Relaxed surfaces of Zr4N3O2 (R-3m)

Miller indices refer to the conventional cell with roughly a = 3.3 Å, c = 34.4 Å. A slab's termination, or an adsorbate's site, needn't be the most stable one. Unless it was free, the lattice is the bulk crystal's, which may come from another functional.

A (0001) slab with H added as an adsorbate (HN12O8Zr16), relaxed in r2SCAN with the first 20 atoms held:
37
Lattice="6.5886 0 0 -3.2943 5.7059 0 0 0 24.697" pbc="T T F"
O 0 0 6.21
O 3.294 0 6.21
O -1.647 2.853 6.21
O 1.647 2.853 6.21
Zr 0 1.902 7.145
Zr 3.294 1.902 7.145
Zr -1.647 4.755 7.145
Zr 1.647 4.755 7.145
N 1.647 0.951 8.435
N 4.941 0.951 8.435
N 0 3.804 8.435
N 3.294 3.804 8.435
Zr 0 0 9.815
Zr 3.294 0 9.815
Zr -1.647 2.853 9.815
Zr 1.647 2.853 9.815
N 0 1.902 11.098
N 3.294 1.902 11.098
N -1.647 4.755 11.098
N 1.647 4.755 11.098
Zr 1.647 0.951 12.276
Zr 4.941 0.923 12.421
Zr 0.024 3.818 12.421
Zr 3.27 3.818 12.421
N 0.082 0.047 13.679
N 3.212 0.047 13.679
N 1.647 2.757 13.679
N -1.647 2.852 13.749
Zr 0.032 1.882 14.957
Zr 3.262 1.882 14.957
Zr -1.647 4.791 14.956
O 1.647 0.95 15.98
O 4.941 0.98 16.064
O -0.026 3.788 16.065
O 3.32 3.788 16.065
Zr 1.647 4.754 16.534
H 1.647 4.752 18.383

A (0001) slab with H added as an adsorbate (HN12O8Zr16), relaxed in r2SCAN with the first 20 atoms held:
37
Lattice="6.5886 0 0 -3.2943 5.7059 0 0 0 24.697" pbc="T T F"
O 0 0 6.21
O 3.294 0 6.21
O -1.647 2.853 6.21
O 1.647 2.853 6.21
Zr 0 1.902 7.145
Zr 3.294 1.902 7.145
Zr -1.647 4.755 7.145
Zr 1.647 4.755 7.145
N 1.647 0.951 8.435
N 4.941 0.951 8.435
N 0 3.804 8.435
N 3.294 3.804 8.435
Zr 0 0 9.815
Zr 3.294 0 9.815
Zr -1.647 2.853 9.815
Zr 1.647 2.853 9.815
N 0 1.902 11.098
N 3.294 1.902 11.098
N -1.647 4.755 11.098
N 1.647 4.755 11.098
Zr 1.648 0.951 12.373
Zr 4.941 0.961 12.417
Zr -0.009 3.799 12.417
Zr 3.304 3.798 12.417
N -1.647 2.853 13.747
N 1.647 2.867 13.771
N 0.012 5.699 13.771
N 3.282 5.699 13.771
Zr -0.051 1.931 14.983
Zr 3.344 1.931 14.983
Zr -1.647 4.697 14.983
Zr 1.647 4.755 15.114
O 4.94 0.936 16.026
O 0.012 3.812 16.026
O 3.281 3.811 16.026
O 1.648 0.951 16.211
H 1.647 0.951 17.174
